Relaxed structures from a DFT study of the gas-phase protolysis Pt(MeCp)(CH3)3 + HI → Pt(MeCp)(CH3)2I + CH4

They can include metastable forms and fragments. Learned potentials proposed many of the starting structures.

An intermediate (9 C, 17 H, 1 I and 1 Pt atoms, singlet), relaxed in ωB97X-D3(BJ):
28
pbc="F F F"
Pt 0.396 0.053 0.157
C 0.561 -0.649 -1.771
H 0.742 -1.733 -1.763
H -0.386 -0.389 -2.262
H 1.384 -0.139 -2.287
C 2.348 -0.592 0.296
H 2.375 -1.685 0.413
H 2.803 -0.119 1.179
H 2.924 -0.321 -0.598
C 1.503 2.24 -0.365
H 1.753 2.197 0.701
H 1.116 3.242 -0.601
H 2.364 1.99 -0.992
C -2.566 -1.281 -0.669
H -3.537 -1.629 -0.283
H -2.079 -2.12 -1.185
H -2.744 -0.461 -1.384
C -1.724 -0.781 0.459
C -1.748 0.499 1.021
H -2.351 1.33 0.653
C -0.79 0.56 2.123
H -0.609 1.435 2.748
C -0.154 -0.675 2.233
H 0.623 -0.953 2.945
C -0.616 -1.493 1.106
H -0.361 -2.54 0.939
I -1.794 2.31 -2.055
H 0.568 1.702 -0.761
